Relaxed structures: Sb(0001) on Ca-ended CaTiO3(010) (orthorhombic perovskite structure)

The metal film is strained to fit the substrate, and the learned potential PET-MAD placed it. DFT then relaxed the substrate's upper half and the film's two nearest planes, with the rest of the film rigid.

The substrate's slab alone (40 Ca, 120 O and 40 Ti atoms), relaxed in r2SCAN+rVV10:
200
Lattice="5.3505 5.4347 0 -16.0515 10.8694 0 0 0 37.0726" pbc="T T F"
O -4.183 3.881 5.5
O 1.167 3.882 5.5
O -9.192 6.599 5.5
O -3.841 6.599 5.5
O 1.509 6.599 5.5
O -9.534 9.316 5.5
O -4.183 9.316 5.5
O -14.542 12.033 5.5
O -9.192 12.033 5.5
O -9.534 14.751 5.5
Ti -2.776 2.798 5.876
Ti 2.575 2.798 5.876
Ti -5.249 5.515 5.876
Ti 0.101 5.515 5.876
Ti -8.126 8.232 5.876
Ti -2.776 8.232 5.876
Ti -15.95 10.95 5.876
Ti -10.6 10.95 5.876
Ti -5.249 10.95 5.876
Ti -8.126 13.667 5.876
O -1.208 1.426 6.039
O -1.466 4.143 6.039
O 3.884 4.143 6.039
O -6.558 6.861 6.039
O -1.208 6.861 6.039
O -12.167 9.578 6.039
O -6.817 9.578 6.039
O -1.466 9.578 6.039
O -11.909 12.295 6.039
O -6.558 12.295 6.039
Ca -0.094 2.89 7.539
Ca -7.931 5.608 7.539
Ca -2.58 5.608 7.539
Ca 2.77 5.608 7.539
Ca -10.795 8.325 7.539
Ca -5.445 8.325 7.539
Ca -0.094 8.325 7.539
Ca -13.281 11.042 7.539
Ca -7.931 11.042 7.539
Ca -10.795 13.76 7.539
O -3.112 2.638 7.677
O 2.238 2.638 7.677
O -4.913 5.356 7.677
O 0.438 5.356 7.677
O -8.463 8.073 7.677
O -3.113 8.073 7.677
O -15.614 10.79 7.677
O -10.263 10.79 7.677
O -4.913 10.79 7.677
O -8.463 13.508 7.677
O -1.126 1.592 9.255
O -1.549 4.309 9.255
O 3.802 4.309 9.255
O -6.476 7.027 9.255
O -1.126 7.027 9.255
O -12.25 9.744 9.255
O -6.899 9.744 9.255
O -1.549 9.744 9.255
O -11.827 12.461 9.255
O -6.476 12.461 9.255
Ti -2.66 2.648 9.607
Ti -5.365 5.365 9.607
Ti -0.014 5.365 9.607
Ti -8.011 8.082 9.607
Ti -2.66 8.082 9.607
Ti -10.715 10.8 9.607
Ti -5.365 10.8 9.607
Ti -13.361 13.517 9.607
Ti -8.011 13.517 9.607
Ti -10.715 16.234 9.607
O -4.22 3.892 9.913
O 1.13 3.892 9.913
O -9.155 6.61 9.913
O -3.805 6.61 9.913
O 1.546 6.61 9.913
O -9.571 9.327 9.913
O -4.22 9.327 9.913
O -14.506 12.044 9.913
O -9.155 12.044 9.913
O -9.571 14.761 9.913
Ca 0.046 2.489 11.477
O -2.262 2.82 11.477
Ca -2.721 5.206 11.477
Ca 2.629 5.206 11.477
O -5.764 5.537 11.477
O -0.414 5.537 11.477
O 4.937 5.537 11.477
Ca -10.655 7.923 11.477
Ca -5.304 7.923 11.477
Ca 0.046 7.923 11.477
O -7.612 8.255 11.477
O -2.262 8.255 11.477
Ca -13.422 10.641 11.477
Ca -8.072 10.641 11.477
Ca -2.721 10.641 11.477
O -11.115 10.972 11.477
O -5.764 10.972 11.477
Ca -10.655 13.358 11.477
O -12.963 13.689 11.477
O -7.612 13.689 11.477
O -4.237 3.849 13.087
O 1.114 3.849 13.087
O -9.139 6.566 13.087
O -3.789 6.566 13.087
O 1.562 6.566 13.087
O -9.587 9.284 13.087
O -4.237 9.284 13.087
O -14.49 12.001 13.087
O -9.139 12.001 13.087
O -9.587 14.718 13.087
Ti 0.003 0.014 13.395
Ti -2.679 2.731 13.395
Ti 2.671 2.731 13.395
Ti -5.348 5.448 13.395
Ti 0.003 5.448 13.395
Ti -8.03 8.166 13.395
Ti -2.679 8.166 13.395
Ti -10.698 10.883 13.395
Ti -5.348 10.883 13.395
Ti -8.03 13.6 13.395
O -1.117 1.577 13.685
O -1.559 4.294 13.685
O 3.792 4.294 13.685
O -6.467 7.011 13.685
O -1.117 7.012 13.685
O -12.26 9.729 13.685
O -6.909 9.729 13.685
O -1.559 9.729 13.685
O -11.818 12.446 13.685
O -6.467 12.446 13.685
O -3.069 2.619 15.287
O 2.281 2.619 15.287
Ca -0.033 2.944 15.251
O -4.957 5.336 15.287
O 0.394 5.336 15.287
Ca -7.994 5.661 15.251
Ca -2.643 5.661 15.251
Ca 2.707 5.661 15.251
O -8.42 8.054 15.287
O -3.069 8.054 15.287
Ca -10.734 8.378 15.251
Ca -5.383 8.378 15.251
Ca -0.033 8.378 15.251
O -15.658 10.771 15.287
O -10.307 10.771 15.287
O -4.957 10.771 15.287
Ca -13.344 11.095 15.251
Ca -7.994 11.095 15.251
O -8.42 13.489 15.287
Ca -10.734 13.813 15.251
O -1.081 1.632 16.929
O -1.595 4.349 16.929
O 3.755 4.349 16.929
O -6.432 7.067 16.929
O -1.081 7.067 16.929
O -12.296 9.784 16.929
O -6.945 9.784 16.929
O -1.595 9.784 16.929
O -11.782 12.501 16.929
O -6.432 12.501 16.929
Ti -2.677 2.661 17.246
Ti -5.35 5.378 17.246
Ti 0 5.378 17.246
Ti -8.027 8.095 17.246
Ti -2.677 8.096 17.246
Ti -10.701 10.813 17.246
Ti -5.35 10.813 17.246
Ti -13.378 13.53 17.246
Ti -8.027 13.53 17.246
Ti -10.701 16.247 17.246
O -4.272 3.822 17.478
O 1.079 3.822 17.478
O -9.106 6.539 17.478
O -3.755 6.539 17.478
O 1.595 6.539 17.478
O -9.622 9.257 17.478
O -4.272 9.257 17.478
O -14.456 11.974 17.478
O -9.106 11.974 17.478
O -9.622 14.691 17.478
Ca -0.085 2.446 18.9
Ca -2.591 5.164 18.9
Ca 2.759 5.164 18.9
Ca -10.786 7.881 18.9
Ca -5.436 7.881 18.9
Ca -0.085 7.881 18.9
Ca -13.292 10.598 18.9
Ca -7.942 10.598 18.9
Ca -2.591 10.598 18.9
Ca -10.786 13.316 18.9
O -2.331 2.848 19.1
O -5.696 5.566 19.1
O -0.345 5.566 19.1
O 5.005 5.566 19.1
O -7.681 8.283 19.1
O -2.331 8.283 19.1
O -11.046 11 19.1
O -5.696 11 19.1
O -13.032 13.718 19.1
O -7.681 13.718 19.1

The strained film alone (54 Sb atoms), relaxed in r2SCAN+rVV10:
54
Lattice="5.3505 5.4347 0 -16.0515 10.8694 0 0 0 37.0726" pbc="T T F"
Sb -0.904 3.416 21.124
Sb 3.258 4.624 21.124
Sb -3.876 6.436 21.124
Sb 0.285 7.643 21.124
Sb -11.01 8.247 21.124
Sb -6.849 9.455 21.124
Sb -2.687 10.663 21.124
Sb -13.983 11.266 21.124
Sb -9.821 12.474 21.124
Sb 1.496 2.819 22.641
Sb -5.638 4.63 22.641
Sb -1.477 5.838 22.641
Sb 2.685 7.046 22.641
Sb -8.611 7.65 22.641
Sb -4.449 8.857 22.641
Sb -11.583 10.669 22.641
Sb -7.422 11.877 22.641
Sb -10.394 14.896 22.641
Sb -0.211 1.041 24.983
Sb -3.183 4.06 24.983
Sb 0.978 5.268 24.983
Sb -6.156 7.08 24.983
Sb -1.994 8.287 24.983
Sb -9.128 10.099 24.983
Sb -4.967 11.307 24.983
Sb -12.101 13.118 24.983
Sb -7.939 14.326 24.983
Sb -0.805 3.456 26.493
Sb 3.356 4.664 26.493
Sb -3.778 6.476 26.493
Sb 0.384 7.683 26.493
Sb -10.912 8.287 26.493
Sb -6.75 9.495 26.493
Sb -2.589 10.703 26.493
Sb -13.884 11.307 26.493
Sb -9.723 12.514 26.493
Sb 1.573 2.853 28.764
Sb -5.561 4.664 28.764
Sb -1.4 5.872 28.764
Sb 2.762 7.08 28.764
Sb -8.534 7.683 28.764
Sb -4.372 8.891 28.764
Sb -11.506 10.703 28.764
Sb -7.345 11.91 28.764
Sb -10.317 14.93 28.764
Sb -0.211 1.041 30.275
Sb -3.183 4.06 30.275
Sb 0.978 5.268 30.275
Sb -6.156 7.08 30.275
Sb -1.994 8.287 30.275
Sb -9.128 10.099 30.275
Sb -4.967 11.307 30.275
Sb -12.101 13.118 30.275
Sb -7.939 14.326 30.275
